Relaxed structures: Fd-3m YIr2(111) on P6/mmm ScB2(0001)

1 cell of YIr2(111) on 3 of ScB2(0001), with [1-10] along [1-100]; the film is strained by +2.5% and +2.5% in the plane and −1.7% along its normal. The learned potential PET-MAD placed the film on the substrate, for up to three pairs of terminations. DFT then relaxed up to 6 Å on each side of the interface, with the rest of the substrate held and the rest of the film rigid, and the same atoms of each slab alone.

The interface (24 B, 12 Ir, 12 Sc and 6 Y atoms), relaxed in r2SCAN+rVV10:
54
Lattice="0 5.4444 0 -4.7149 -2.7222 0 0 0 38.4" pbc="T T F"
Sc -3.149 0.003 6.874
Sc -0.006 0.003 6.874
Sc -1.578 2.726 6.874
B -3.146 -1.817 8.584
B -1.576 -0.908 8.582
B -1.574 0.906 8.584
B -3.147 1.814 8.582
B -0.004 1.814 8.582
B -0.003 3.628 8.584
Sc -3.144 0.002 10.37
Sc 0 0.002 10.37
Sc -1.572 2.724 10.37
B -3.143 -1.815 12.124
B -1.572 -0.907 12.124
B -1.572 0.907 12.124
B -3.143 1.815 12.124
B 0 1.815 12.124
B 0 3.63 12.124
Sc -3.143 0 13.888
Sc 0 0 13.888
Sc -1.572 2.722 13.888
B -3.144 -1.815 15.645
B -1.572 -0.907 15.645
B -1.57 0.907 15.646
B -3.144 1.816 15.646
B 0 1.814 15.645
B 0 3.629 15.645
Sc -3.142 0.003 17.397
Sc -1.572 2.721 17.408
Sc -0.001 5.443 17.415
B -3.125 -1.802 19.137
B -4.713 -0.885 19.137
B -1.592 -0.918 19.136
B -1.59 0.918 19.136
B -3.125 1.805 19.136
B 0 3.607 19.136
Ir -1.569 2.726 20.653
Y -4.714 -2.721 20.951
Y -3.146 -0.006 21.329
Ir -0.817 1.413 23.156
Ir -3.083 2.723 23.157
Ir -0.814 4.033 23.158
Y -3.141 0.005 24.764
Ir -4.712 -2.714 25.195
Y -1.571 2.724 25.766
Ir -3.934 -1.387 27.395
Ir -1.536 -0.003 27.402
Ir -3.943 1.386 27.4
Y -1.566 2.72 29.023
Ir -3.142 0.001 29.447
Y -4.711 2.714 30.347
Ir -2.328 1.39 31.505
Ir -0.017 2.706 31.512
Ir -2.345 4.052 31.512

The strained slab of Fd-3m YIr2(111) alone (12 Ir and 6 Y atoms), relaxed in r2SCAN+rVV10:
18
Lattice="0 5.4444 0 -4.7149 -2.7222 0 0 0 24" pbc="T T F"
Y -4.712 -2.715 6.504
Ir -1.57 2.727 6.899
Y -3.145 0.001 7.63
Ir -0.805 1.387 9.067
Ir -3.115 2.722 9.066
Ir -0.794 4.071 9.057
Y -3.144 0.006 10.812
Ir -0.002 0.006 11.146
Y -1.572 2.728 11.727
Ir -3.936 -1.383 13.355
Ir -1.537 0.001 13.363
Ir -3.945 1.39 13.361
Y -1.568 2.724 14.983
Ir -3.143 0.005 15.408
Y -4.713 2.718 16.307
Ir -2.329 1.394 17.465
Ir -0.018 2.71 17.473
Ir -2.346 4.056 17.473

The interface (24 B, 12 Ir, 12 Sc and 6 Y atoms), relaxed in r2SCAN+rVV10:
54
Lattice="0 5.4444 0 -4.7149 -2.7222 0 0 0 40.32" pbc="T T F"
Sc -3.149 0.003 7.311
Sc -0.006 0.003 7.311
Sc -1.578 2.726 7.311
B -3.146 -1.817 9.021
B -1.576 -0.908 9.02
B -1.574 0.906 9.021
B -3.147 1.814 9.02
B -0.004 1.814 9.02
B -0.003 3.628 9.021
Sc -3.144 0.002 10.807
Sc 0 0.002 10.807
Sc -1.572 2.724 10.807
B -3.143 -1.815 12.561
B -1.572 -0.907 12.561
B -1.572 0.907 12.561
B -3.143 1.815 12.561
B 0 1.815 12.561
B 0 3.63 12.561
Sc -3.143 0 14.326
Sc 0 0 14.326
Sc -1.572 2.722 14.326
B -1.574 -0.906 16.078
B -4.713 0.906 16.078
B -1.569 0.908 16.076
B -3.144 1.817 16.076
B -0.003 1.815 16.075
B -3.141 3.627 16.075
Sc -3.143 0.001 17.871
Sc -1.569 2.727 17.863
Sc -0.002 5.441 17.857
B -3.138 -1.804 19.571
B -4.709 -0.898 19.57
B -1.582 -0.901 19.564
B -4.705 0.901 19.563
B -1.581 0.903 19.569
B -3.143 1.804 19.569
Ir -3.145 -0.001 20.989
Y -4.711 -2.718 21.549
Ir -2.364 1.344 23.176
Ir -0.016 2.741 23.15
Ir -2.333 4.083 23.153
Y -0.004 5.44 24.751
Ir -1.592 2.696 25.266
Y -3.157 -0.02 25.719
Ir -0.795 1.353 27.39
Ir -3.154 2.71 27.389
Ir -0.793 4.07 27.387
Y -3.151 -0.012 28.975
Ir -0.01 5.431 29.558
Y -1.58 2.708 29.898
Ir -3.905 -1.338 31.625
Ir -1.627 -0.016 31.626
Ir -3.914 1.307 31.624
Y -1.563 2.706 33.004

The strained slab of Fd-3m YIr2(111) alone (12 Ir and 6 Y atoms), relaxed in r2SCAN+rVV10:
18
Lattice="0 5.4444 0 -4.7149 -2.7222 0 0 0 25.6" pbc="T T F"
Ir -3.177 -0.049 6.842
Y -4.699 -2.687 7.264
Ir -2.369 1.35 8.907
Ir -0.022 2.751 8.873
Ir -2.329 4.083 8.872
Y -0.005 0.001 10.503
Ir -1.589 2.705 11.01
Y -3.153 -0.008 11.483
Ir -0.793 1.364 13.147
Ir -3.151 2.721 13.145
Ir -0.79 4.082 13.143
Y -3.148 -0.001 14.731
Ir -0.007 -0.002 15.314
Y -1.577 2.719 15.654
Ir -3.902 -1.327 17.381
Ir -1.624 -0.005 17.383
Ir -3.911 1.319 17.38
Y -1.56 2.717 18.76
